Relaxed structures from a DFT study of Nb on Si's site at the Frank partial of vacancy type in Si (Fd-3m)

They can include metastable forms and reference structures, such as a clean host or a free molecule. Learned potentials proposed many of the starting structures, and made any amorphous part.

The defect in the perfect supercell (NbSi575, charge +1), relaxed in r2SCAN:
576
Lattice="20.0042 -18.8602 0 20.0042 18.8602 0 0 0 15.3993" pbc="T T T"
Si 20.008 -16.499 0
Si 22.23 -15.717 0
Si 22.226 -13.359 -0.001
Si 17.782 -12.572 -0.002
Si 24.449 -12.578 -0.001
Si 11.113 -10.215 -0.001
Si 13.336 -9.43 -0.001
Si 13.335 -7.073 -0.001
Si 8.89 -6.289 0.001
Si 8.891 -3.932 0.001
Si 15.559 -3.93 -0.001
Si 35.583 -3.918 0.013
Si 4.448 -3.146 0.002
Si 11.114 -3.146 0
Si 4.447 -0.79 0.001
Si 11.114 -0.789 0.001
Si 17.782 -0.785 0.001
Si 37.797 -0.777 0.002
Si 0.01 0.004 0.002
Si 6.669 -0.006 0.001
Si 13.337 -0.004 0.001
Si 20.004 0 -0.001
Si 6.666 2.35 0
Si 13.337 2.353 0.003
Si 20.004 2.358 0.003
Si 8.89 3.131 0.002
Si 15.56 3.138 0.005
Si 22.226 3.143 0
Si 8.886 5.486 0.002
Si 15.561 5.495 0.011
Si 22.226 5.501 0.004
Si 11.111 6.264 0.007
Si 17.783 6.283 0.01
Si 24.448 6.286 0.001
Si 11.108 8.621 0.012
Si 17.786 8.64 0.013
Si 24.449 8.643 0.004
Si 13.358 9.322 0.039
Si 20.007 9.428 0.01
Si 26.672 9.428 0.001
Si 20.01 11.785 0.011
Si 26.672 11.786 0.003
Si 15.669 12.588 0.04
Si 22.231 12.572 0.006
Si 22.23 14.929 0.004
Si 17.802 15.725 0.007
Si 13.534 11.648 0.067
Si 18.896 -15.715 1.924
Si 18.893 -13.358 1.923
Si 25.56 -13.364 1.924
Si 14.448 -12.572 1.923
Si 21.116 -12.574 1.923
Si 14.447 -10.215 1.923
Si 21.114 -10.216 1.921
Si 27.782 -10.225 1.923
Si 10.001 -9.431 1.925
Si 16.67 -9.429 1.923
Si 23.337 -9.433 1.921
Si 10 -7.074 1.926
Si 16.67 -7.072 1.923
Si 23.354 -7.076 1.906
Si 30.023 -7.09 1.904
Si 12.223 -6.288 1.924
Si 18.892 -6.285 1.921
Si 25.588 -6.292 1.897
Si 32.25 -6.301 1.9
Si 5.558 -3.932 1.928
Si 12.225 -3.931 1.925
Si 18.892 -3.927 1.923
Si 25.569 -3.934 1.907
Si 32.251 -3.939 1.905
Si 27.793 -3.15 1.909
Si 7.78 -3.147 1.926
Si 14.447 -3.145 1.924
Si 21.116 -3.142 1.92
Si 34.467 -3.139 1.929
Si 1.118 -0.785 1.927
Si 7.78 -0.791 1.926
Si 14.448 -0.787 1.927
Si 21.115 -0.785 1.923
Si 27.792 -0.792 1.907
Si 34.46 -0.781 1.923
Si 3.339 -0.001 1.926
Si 10.003 -0.007 1.926
Si 16.67 0 1.927
Si 23.338 0.001 1.919
Si 30.021 -0.025 1.896
Si 36.683 0.004 1.925
Si 10.002 2.349 1.928
Si 30.016 2.343 1.906
Si 3.336 2.356 1.925
Si 16.67 2.357 1.933
Si 23.337 2.358 1.924
Si 36.677 2.361 1.924
Si 5.558 3.139 1.925
Si 12.225 3.132 1.93
Si 18.892 3.143 1.93
Si 25.56 3.143 1.921
Si 32.231 3.145 1.921
Si 12.226 5.488 1.935
Si 18.892 5.5 1.935
Si 25.56 5.501 1.926
Si 32.229 5.503 1.922
Si 7.779 6.277 1.926
Si 21.115 6.286 1.931
Si 27.782 6.286 1.923
Si 21.116 8.643 1.936
Si 27.782 8.644 1.926
Si 10.002 9.414 1.929
Si 16.681 9.421 1.943
Si 23.338 9.429 1.931
Si 23.338 11.786 1.934
Si 25.561 12.571 1.929
Si 18.905 14.933 1.935
Si 21.126 15.719 1.93
Si 14.456 6.252 1.95
Si 14.47 8.6 1.976
Si 16.72 11.78 1.976
Si 18.929 12.576 1.951
Si 20.006 -16.502 3.849
Si 22.229 -15.718 3.849
Si 15.559 -13.358 3.847
Si 22.227 -13.36 3.848
Si 17.782 -12.573 3.848
Si 24.45 -12.576 3.848
Si 11.113 -10.216 3.848
Si 17.781 -10.215 3.847
Si 24.449 -10.219 3.845
Si 13.335 -9.43 3.848
Si 20.004 -9.43 3.846
Si 26.673 -9.435 3.846
Si 13.335 -7.073 3.848
Si 20.011 -7.073 3.84
Si 26.682 -7.079 3.831
Si 15.557 -6.287 3.847
Si 22.238 -6.288 3.834
Si 28.904 -6.288 3.83
Si 15.559 -3.929 3.849
Si 22.231 -3.93 3.84
Si 28.9 -3.933 3.835
Si 31.122 -3.151 3.831
Si 17.78 -3.14 3.848
Si 24.455 -3.147 3.835
Si 24.454 -0.789 3.839
Si 31.127 -0.793 3.831
Si 20.003 0.002 3.849
Si 26.678 -0.005 3.835
Si 33.346 0.001 3.846
Si 26.675 2.354 3.841
Si 33.343 2.359 3.845
Si 28.9 3.132 3.834
Si 35.565 3.145 3.848
Si 28.898 5.494 3.842
Si 31.117 6.287 3.846
Si 8.888 -6.289 3.852
Si 8.891 -3.932 3.851
Si 35.571 -3.928 3.858
Si 4.449 -3.145 3.853
Si 11.114 -3.147 3.85
Si 4.448 -0.788 3.852
Si 11.114 -0.79 3.851
Si 17.78 -0.782 3.853
Si 37.791 -0.784 3.851
Si 0.005 0.001 3.851
Si 6.67 -0.003 3.851
Si 13.337 -0.004 3.853
Si 6.669 2.354 3.85
Si 13.337 2.353 3.857
Si 20.002 2.36 3.855
Si 8.891 3.138 3.852
Si 15.561 3.134 3.864
Si 22.225 3.145 3.85
Si 8.891 5.495 3.852
Si 15.564 5.488 3.879
Si 22.224 5.502 3.856
Si 11.113 6.279 3.856
Si 17.783 6.284 3.864
Si 24.447 6.287 3.851
Si 11.114 8.636 3.858
Si 17.785 8.641 3.873
Si 24.447 8.644 3.856
Si 13.338 9.417 3.873
Si 20.007 9.428 3.864
Si 26.669 9.43 3.851
Si 13.355 11.773 3.865
Si 20.018 11.785 3.88
Si 26.668 11.787 3.855
Si 15.571 12.575 3.873
Si 22.236 12.573 3.865
Si 22.231 14.93 3.857
Si 17.789 15.719 3.856
Si 18.895 -15.716 5.773
Si 18.893 -13.359 5.772
Si 25.56 -13.363 5.773
Si 14.448 -12.572 5.772
Si 21.116 -12.574 5.772
Si 14.447 -10.215 5.772
Si 21.114 -10.217 5.77
Si 27.783 -10.221 5.772
Si 10.002 -9.431 5.773
Si 16.67 -9.43 5.771
Si 23.337 -9.432 5.769
Si 10.002 -7.074 5.775
Si 16.671 -7.073 5.769
Si 23.341 -7.075 5.762
Si 30.012 -7.078 5.759
Si 12.225 -6.288 5.774
Si 18.894 -6.286 5.764
Si 25.565 -6.289 5.755
Si 32.232 -6.289 5.804
Si 5.559 -3.932 5.778
Si 12.226 -3.931 5.775
Si 18.894 -3.929 5.77
Si 25.563 -3.932 5.762
Si 32.236 -3.933 5.758
Si 7.781 -3.146 5.776
Si 14.448 -3.145 5.774
Si 21.116 -3.143 5.765
Si 27.784 -3.144 5.76
Si 34.456 -3.141 5.778
Si 1.114 -0.787 5.776
Si 7.781 -0.789 5.776
Si 14.449 -0.788 5.777
Si 21.116 -0.786 5.77
Si 27.787 -0.787 5.762
Si 34.456 -0.784 5.771
Si 3.336 -0.002 5.775
Si 10.004 -0.003 5.776
Si 16.67 0.002 5.782
Si 23.339 -0.001 5.764
Si 30.009 -0.003 5.755
Si 36.678 0.002 5.774
Si 3.335 2.356 5.774
Si 10.003 2.354 5.777
Si 16.669 2.361 5.792
Si 23.339 2.357 5.771
Si 30.009 2.356 5.763
Si 36.676 2.359 5.773
Si 5.557 3.14 5.774
Si 12.225 3.141 5.78
Si 18.891 3.146 5.782
Si 25.561 3.142 5.767
Si 32.23 3.145 5.769
Si 12.224 5.499 5.783
Si 18.889 5.504 5.792
Si 25.561 5.5 5.773
Si 32.229 5.502 5.771
Si 7.779 6.282 5.775
Si 14.443 6.292 5.795
Si 21.113 6.288 5.785
Si 27.784 6.285 5.766
Si 21.111 8.645 5.792
Si 27.784 8.643 5.772
Si 14.444 8.652 5.811
Si 10.001 9.426 5.778
Si 16.667 9.432 5.795
Si 23.335 9.429 5.784
Si 16.661 11.787 5.811
Si 23.334 11.786 5.793
Si 18.886 12.574 5.795
Si 25.558 12.571 5.784
Si 18.894 14.931 5.783
Si 21.118 15.716 5.78
Si 20.005 -16.503 7.698
Si 22.228 -15.718 7.698
Si 15.559 -13.357 7.696
Si 22.226 -13.361 7.697
Si 17.781 -12.573 7.696
Si 24.448 -12.577 7.697
Si 11.114 -10.215 7.698
Si 17.78 -10.216 7.696
Si 24.446 -10.219 7.694
Si 13.336 -9.429 7.697
Si 20.002 -9.43 7.694
Si 26.668 -9.434 7.693
Si 13.338 -7.073 7.698
Si 19.998 -7.073 7.69
Si 26.671 -7.077 7.682
Si 8.892 -6.289 7.701
Si 15.561 -6.287 7.696
Si 22.218 -6.286 7.681
Si 28.893 -6.286 7.676
Si 8.893 -3.931 7.7
Si 15.56 -3.93 7.698
Si 22.224 -3.929 7.69
Si 28.896 -3.93 7.684
Si 35.563 -3.928 7.707
Si 4.447 -3.146 7.702
Si 11.115 -3.146 7.7
Si 17.783 -3.145 7.697
Si 24.446 -3.142 7.684
Si 31.117 -3.142 7.675
Si 4.447 -0.789 7.7
Si 11.116 -0.788 7.7
Si 17.784 -0.788 7.701
Si 24.448 -0.785 7.689
Si 31.122 -0.783 7.682
Si 37.789 -0.785 7.699
Si 0.003 0 7.7
Si 6.67 -0.003 7.7
Si 13.338 -0.002 7.701
Si 20.006 0 7.697
Si 26.67 0.003 7.684
Si 33.343 0.005 7.693
Si 6.668 2.354 7.699
Si 13.337 2.356 7.704
Si 20.005 2.357 7.703
Si 26.672 2.36 7.692
Si 33.342 2.362 7.694
Si 8.891 3.139 7.7
Si 22.228 3.142 7.699
Si 35.565 3.146 7.696
Si 15.553 3.159 7.716
Si 28.892 3.152 7.682
Si 8.89 5.496 7.7
Si 15.546 5.525 7.732
Si 22.227 5.499 7.705
Si 28.894 5.507 7.691
Si 11.111 6.285 7.706
Si 17.774 6.295 7.717
Si 24.45 6.285 7.7
Si 31.118 6.289 7.695
Si 11.111 8.643 7.707
Si 24.45 8.642 7.705
Si 17.767 8.654 7.728
Si 13.328 9.444 7.738
Si 19.992 9.433 7.717
Si 26.673 9.426 7.7
Si 19.976 11.79 7.732
Si 26.675 11.784 7.703
Si 15.543 12.575 7.739
Si 22.209 12.572 7.716
Si 22.228 14.929 7.704
Si 17.782 15.719 7.706
Si 13.318 11.8 7.78
Si 18.895 -15.715 9.622
Si 18.892 -13.359 9.621
Si 25.558 -13.365 9.622
Si 14.449 -12.57 9.621
Si 21.114 -12.575 9.621
Si 14.448 -10.213 9.622
Si 21.11 -10.218 9.619
Si 27.778 -10.223 9.617
Si 10.003 -9.431 9.623
Si 16.671 -9.429 9.621
Si 23.332 -9.433 9.616
Si 29.997 -9.434 9.628
Si 10.004 -7.074 9.625
Si 16.671 -7.072 9.622
Si 23.317 -7.076 9.606
Si 30.006 -7.075 9.6
Si 12.227 -6.288 9.623
Si 18.894 -6.286 9.619
Si 25.531 -6.285 9.587
Si 5.559 -3.932 9.626
Si 12.226 -3.931 9.624
Si 18.893 -3.93 9.622
Si 25.552 -3.928 9.609
Si 32.231 -3.929 9.599
Si 7.781 -3.146 9.625
Si 14.449 -3.145 9.623
Si 21.115 -3.143 9.618
Si 27.774 -3.137 9.601
Si 34.452 -3.135 9.628
Si 1.114 -0.787 9.624
Si 7.781 -0.789 9.624
Si 14.449 -0.788 9.625
Si 21.116 -0.786 9.622
Si 27.78 -0.779 9.609
Si 34.456 -0.779 9.617
Si 3.337 -0.003 9.624
Si 10.004 -0.004 9.625
Si 16.671 0 9.625
Si 23.338 0 9.617
Si 29.995 0.027 9.587
Si 36.679 0.005 9.622
Si 3.334 2.355 9.623
Si 10.003 2.353 9.624
Si 16.67 2.358 9.629
Si 23.339 2.357 9.623
Si 30.003 2.378 9.607
Si 36.676 2.362 9.621
Si 5.556 3.139 9.623
Si 12.226 3.139 9.628
Si 18.892 3.144 9.628
Si 25.561 3.143 9.619
Si 32.23 3.151 9.616
Si 12.225 5.497 9.629
Si 18.891 5.502 9.634
Si 25.561 5.5 9.624
Si 32.23 5.507 9.62
Si 7.776 6.28 9.623
Si 21.114 6.286 9.63
Si 27.784 6.285 9.621
Si 21.113 8.644 9.634
Si 27.784 8.643 9.625
Si 23.337 9.428 9.629
Si 23.337 11.786 9.63
Si 25.561 12.571 9.626
Si 18.896 14.931 9.629
Si 21.119 15.715 9.627
Si 14.43 6.327 9.662
Si 14.41 8.703 9.698
Si 16.646 9.446 9.656
Si 16.602 11.802 9.698
Si 18.848 12.575 9.662
Si 32.219 -6.281 9.759
Si 20.006 -16.501 11.547
Si 22.228 -15.719 11.547
Si 15.56 -13.353 11.546
Si 22.223 -13.362 11.546
Si 17.783 -12.57 11.547
Si 24.445 -12.581 11.545
Si 11.114 -10.215 11.548
Si 17.781 -10.214 11.547
Si 24.439 -10.223 11.542
Si 13.336 -9.43 11.548
Si 20.004 -9.429 11.546
Si 26.66 -9.442 11.537
Si 13.337 -7.073 11.549
Si 20.003 -7.072 11.546
Si 26.615 -7.083 11.512
Si 8.891 -6.289 11.549
Si 15.559 -6.287 11.547
Si 22.226 -6.286 11.541
Si 28.814 -6.273 11.457
Si 8.892 -3.932 11.55
Si 15.559 -3.93 11.548
Si 22.225 -3.929 11.543
Si 28.879 -3.919 11.531
Si 35.579 -3.928 11.543
Si 11.115 -3.146 11.549
Si 17.782 -3.143 11.547
Si 24.446 -3.142 11.537
Si 31.077 -3.072 11.456
Si 4.447 -0.789 11.549
Si 11.115 -0.789 11.549
Si 17.782 -0.786 11.549
Si 24.449 -0.785 11.542
Si 37.793 -0.781 11.546
Si 31.108 -0.728 11.512
Si 0.007 0.001 11.548
Si 6.669 -0.005 11.549
Si 20.004 0 11.547
Si 26.67 0.002 11.537
Si 33.347 0.015 11.537
Si 6.667 2.351 11.548
Si 26.672 2.359 11.544
Si 33.344 2.37 11.543
Si 8.89 3.134 11.549
Si 22.227 3.143 11.549
Si 28.895 3.144 11.542
Si 35.568 3.151 11.545
Si 8.887 5.49 11.547
Si 28.895 5.502 11.547
Si 31.118 6.288 11.546
Si 11.117 8.629 11.543
Si 4.448 -3.147 11.551
Si 13.337 -0.004 11.55
Si 13.337 2.354 11.552
Si 20.004 2.357 11.551
Si 15.558 3.141 11.554
Si 15.558 5.499 11.558
Si 22.227 5.5 11.553
Si 11.112 6.272 11.551
Si 17.779 6.288 11.559
Si 24.449 6.285 11.55
Si 17.777 8.646 11.564
Si 24.449 8.643 11.553
Si 20.001 9.43 11.56
Si 26.672 9.428 11.55
Si 13.288 9.54 11.637
Si 20.005 11.787 11.558
Si 26.672 11.785 11.551
Si 15.438 12.581 11.637
Si 22.228 12.572 11.554
Si 22.23 14.929 11.552
Si 17.795 15.722 11.551
Si 13.121 11.94 11.915
Si 29.872 -7.22 13.308
Si 32.324 -3.754 13.306
Si 18.905 -15.705 13.473
Si 18.897 -13.351 13.472
Si 25.544 -13.38 13.472
Si 14.448 -12.572 13.472
Si 21.119 -12.57 13.472
Si 27.739 -10.268 13.467
Si 14.447 -10.214 13.473
Si 21.114 -10.214 13.471
Si 10.002 -9.431 13.474
Si 16.67 -9.429 13.472
Si 23.337 -9.431 13.469
Si 10.002 -7.074 13.475
Si 16.67 -7.072 13.473
Si 23.334 -7.075 13.469
Si 12.225 -6.288 13.474
Si 18.892 -6.286 13.471
Si 25.556 -6.285 13.455
Si 5.558 -3.932 13.476
Si 12.225 -3.931 13.474
Si 18.892 -3.929 13.472
Si 25.556 -3.929 13.463
Si 7.781 -3.147 13.475
Si 14.448 -3.145 13.474
Si 21.115 -3.143 13.469
Si 27.777 -3.139 13.456
Si 34.548 -3.072 13.47
Si 1.113 -0.788 13.474
Si 7.78 -0.79 13.474
Si 14.448 -0.788 13.475
Si 21.115 -0.785 13.472
Si 27.782 -0.781 13.463
Si 34.486 -0.728 13.467
Si 3.335 -0.006 13.474
Si 10.003 -0.005 13.475
Si 16.671 -0.001 13.475
Si 23.337 0.001 13.469
Si 30.004 0.005 13.455
Si 36.707 0.029 13.472
Si 3.329 2.349 13.473
Si 10.002 2.352 13.475
Si 16.671 2.356 13.478
Si 23.338 2.358 13.473
Si 30.009 2.363 13.47
Si 36.687 2.38 13.472
Si 5.551 3.127 13.474
Si 12.225 3.135 13.477
Si 18.893 3.143 13.477
Si 25.56 3.143 13.47
Si 32.231 3.147 13.469
Si 12.225 5.492 13.477
Si 18.893 5.5 13.482
Si 25.56 5.501 13.475
Si 32.23 5.505 13.472
Si 7.762 6.245 13.472
Si 14.448 6.275 13.483
Si 21.115 6.286 13.479
Si 27.783 6.286 13.472
Si 14.45 8.632 13.478
Si 21.116 8.643 13.482
Si 27.783 8.643 13.475
Si 9.965 9.315 13.47
Si 16.67 9.429 13.492
Si 23.338 9.428 13.479
Si 16.681 11.787 13.478
Si 23.339 11.785 13.479
Si 18.903 12.574 13.483
Si 25.562 12.571 13.476
Si 18.899 14.931 13.477
Si 21.121 15.715 13.477
Nb 31.815 -5.993 14.186
Si 15.559 -13.356 15.398
Si 17.781 -10.215 15.397
Si 24.443 -10.219 15.395
Si 20.003 -9.429 15.396
Si 26.671 -9.447 15.394
Si 20.003 -7.072 15.396
Si 26.695 -7.09 15.356
Si 15.558 -6.287 15.398
Si 22.226 -6.286 15.393
Si 28.946 -6.297 15.352
Si 22.226 -3.929 15.394
Si 28.902 -3.935 15.367
Si 31.144 -3.191 15.351
Si 17.781 -3.143 15.398
Si 24.449 -3.143 15.39
Si 24.449 -0.785 15.393
Si 31.143 -0.804 15.356
Si 26.672 0 15.39
Si 33.356 0.006 15.394
Si 26.672 2.358 15.395
Si 33.341 2.364 15.395
Si 28.895 3.144 15.393
Si 35.567 3.146 15.398
Si 28.895 5.502 15.397
Si 31.117 6.288 15.397
